Relaxed crystal structures

GdIn17Se9S9 (P3m1), relaxed in r2SCAN+rVV10:
{"group": "P3m1", "cell": {"a": 11.987, "c": 9.173}, "sites": [["Gd", "1a", 0, 0, 0.3363], ["In", "1b", "1/3", "2/3", 0.426], ["In", "1c", "2/3", "1/3", 0.4214], ["In", "6e", 0.3334, -0.0002, 0.4332], ["S", "1a", 0, 0, 0.0523], ["S", "1b", "1/3", "2/3", 0.1638], ["S", "1c", "2/3", "1/3", 0.1594], ["S", "6e", 0.3262, -0.0012, 0.171], ["In", "3d", 0.2202, 0.7798, 0.002], ["In", "3d", 0.5512, 0.4488, 0.0019], ["In", "3d", 0.8716, 0.1284, 0.9628], ["Se", "3d", 0.2235, 0.7765, 0.5678], ["Se", "3d", 0.5571, 0.4429, 0.5658], ["Se", "3d", 0.8973, 0.1027, 0.5425]]}

EuIn17SbSe8S9 (P3m1), relaxed in r2SCAN+rVV10:
{"group": "P3m1", "cell": {"a": 12.146, "c": 8.951}, "sites": [["Eu", "1a", 0, 0, 1.0369], ["In", "1b", "1/3", "2/3", -0.0376], ["In", "1c", "2/3", "1/3", 0.0008], ["In", "6e", 0.3171, 0.0036, -0.0001], ["Sb", "1a", 0, 0, 0.6501], ["Se", "1b", "1/3", "2/3", 0.5223], ["Se", "1c", "2/3", "1/3", 0.5701], ["Se", "6e", 0.3457, -0.0022, 0.5659], ["S", "3d", 0.1151, 0.8849, 0.2], ["S", "3d", 0.4477, 0.5523, 0.1288], ["S", "3d", 0.777, 0.223, 0.169], ["In", "3d", 0.1078, 0.8922, 0.4724], ["In", "3d", 0.4469, 0.5531, 0.3986], ["In", "3d", 0.7784, 0.2216, 0.4387]]}

EuZnIn12Se7S7 (P3), relaxed in r2SCAN+rVV10:
{"group": "P3", "cell": {"a": 10.576, "c": 8.938}, "sites": [["Eu", "1a", 0, 0, -0.001], ["In", "3d", 0.2759, 0.8485, 0.0033], ["In", "3d", 0.7207, 0.1362, 0.0017], ["Se", "1a", 0, 0, 0.6038], ["Se", "3d", 0.2966, 0.8487, 0.5639], ["Se", "3d", 0.7169, 0.1505, 0.5707], ["Zn", "1b", "1/3", "2/3", 0.4207], ["In", "3d", 0.1885, 0.2423, 0.4576], ["In", "3d", 0.4751, 0.0891, 0.4278], ["S", "1b", "1/3", "2/3", 0.1679], ["S", "3d", 0.1877, 0.2347, 0.1875], ["S", "3d", 0.4812, 0.095, 0.1578]]}

GdIn17SnSe8S9 (P3m1), relaxed in r2SCAN+rVV10:
{"group": "P3m1", "cell": {"a": 12.179, "c": 8.736}, "sites": [["Gd", "1a", 0, 0, 0.0913], ["In", "1b", "1/3", "2/3", 0.9591], ["In", "1c", "2/3", "1/3", 0.0009], ["In", "6e", 0.3084, -0.0002, 0.0046], ["Sn", "1a", 0, 0, 0.7168], ["Se", "1b", "1/3", "2/3", 0.5245], ["Se", "1c", "2/3", "1/3", 0.5736], ["Se", "6e", 0.3496, -0.0011, 0.5786], ["S", "3d", 0.1107, 0.8893, 0.2308], ["S", "3d", 0.4484, 0.5516, 0.1264], ["S", "3d", 0.7777, 0.2223, 0.17], ["In", "3d", 0.1029, 0.8971, 0.5184], ["In", "3d", 0.4476, 0.5524, 0.4035], ["In", "3d", 0.7796, 0.2204, 0.447]]}

GdIn17GeSe8S9 (R3m), relaxed in r2SCAN+rVV10:
{"group": "R3m", "cell": {"a": 12.174, "c": 26.276}, "sites": [["Gd", "3a", 0, 0, 0.3383], ["In", "3a", 0, 0, 0.0145], ["In", "3a", 0, 0, 0.6631], ["In", "18c", 0.2982, -0.0014, 0], ["Ge", "3a", 0, 0, 0.2236], ["Se", "3a", 0, 0, 0.5125], ["Se", "3a", 0, 0, 0.857], ["Se", "18c", 0.345, 0.0002, 0.1911], ["S", "9b", 0.1085, 0.8915, 0.0721], ["S", "9b", 0.4483, 0.5517, 0.0452], ["S", "9b", 0.778, 0.222, 0.054], ["In", "9b", 0.1005, 0.8995, 0.1654], ["In", "9b", 0.4467, 0.5533, 0.1381], ["In", "9b", 0.7786, 0.2214, 0.1461]]}

GdIn17SiSe8S9 (R3m), relaxed in r2SCAN+rVV10:
{"group": "R3m", "cell": {"a": 12.164, "c": 26.241}, "sites": [["Gd", "3a", 0, 0, 0.3376], ["In", "3a", 0, 0, 0.0149], ["In", "3a", 0, 0, 0.663], ["In", "18c", 0.2976, -0.0018, 0], ["Si", "3a", 0, 0, 0.2222], ["Se", "3a", 0, 0, 0.5127], ["Se", "3a", 0, 0, 0.8571], ["Se", "18c", 0.345, 0.0001, 0.1913], ["S", "9b", 0.1085, 0.8915, 0.0726], ["S", "9b", 0.4482, 0.5518, 0.0451], ["S", "9b", 0.778, 0.222, 0.054], ["In", "9b", 0.1002, 0.8998, 0.1659], ["In", "9b", 0.4467, 0.5533, 0.1381], ["In", "9b", 0.7787, 0.2213, 0.1462]]}

EuZnIn12Se7S7 (R3), relaxed in r2SCAN+rVV10:
{"group": "R3", "cell": {"a": 10.684, "c": 24.132}, "sites": [["Eu", "3a", 0, 0, 0.9856], ["In", "9b", 0.6968, 0.1395, 0.0007], ["In", "9b", 0.2946, 0.8404, 0.0003], ["Se", "3a", 0, 0, 0.1986], ["Se", "9b", 0.7218, 0.1623, 0.2068], ["Se", "9b", 0.2812, 0.8637, 0.212], ["Zn", "3a", 0, 0, 0.8225], ["In", "9b", 0.8058, 0.7566, 0.152], ["In", "9b", 0.5248, 0.9103, 0.1678], ["S", "3a", 0, 0, 0.73], ["S", "9b", 0.8017, 0.755, 0.0516], ["S", "9b", 0.5296, 0.9071, 0.068]]}

EuZnIn12Se7S7 (P1), relaxed in r2SCAN+rVV10:
{"group": "P1", "cell": {"a": 10.693, "b": 10.709, "c": 8.307, "alpha": 73.92, "beta": 100.26, "gamma": 120.03}, "sites": [["Eu", "1a", -0.0003, 0.0776, 0.9439], ["In", "1a", 0.2799, 0.9195, -0.0169], ["In", "1a", 0.1314, 0.4915, -0.0206], ["In", "1a", 0.538, 0.7638, -0.0275], ["In", "1a", 0.6913, 0.2116, -0.0348], ["In", "1a", 0.8442, 0.6324, -0.0306], ["In", "1a", 0.4182, 0.3481, -0.0199], ["Se", "1a", 0.0197, -0.0364, 0.5928], ["Se", "1a", 0.2943, 0.7966, 0.6197], ["Se", "1a", 0.1542, 0.3535, 0.6035], ["Se", "1a", 0.5943, 0.6654, 0.6043], ["Se", "1a", 0.7343, 0.0831, 0.6087], ["Se", "1a", 0.8715, 0.516, 0.6066], ["Se", "1a", 0.427, 0.2289, 0.6016], ["Zn", "1a", 0.2, 0.2131, 0.4423], ["In", "1a", 0.7738, 0.9315, 0.4353], ["In", "1a", 0.0548, 0.7875, 0.4591], ["In", "1a", 0.4804, 0.0666, 0.4732], ["In", "1a", 0.9168, 0.3556, 0.4577], ["In", "1a", 0.6212, 0.49, 0.4593], ["In", "1a", 0.339, 0.6314, 0.4781], ["S", "1a", 0.1867, 0.2665, 0.1607], ["S", "1a", 0.7525, 0.9825, 0.1322], ["S", "1a", 0.042, 0.8385, 0.1552], ["S", "1a", 0.474, 0.1204, 0.1709], ["S", "1a", 0.8954, 0.4051, 0.1567], ["S", "1a", 0.616, 0.5541, 0.157], ["S", "1a", 0.3205, 0.6875, 0.1748]]}
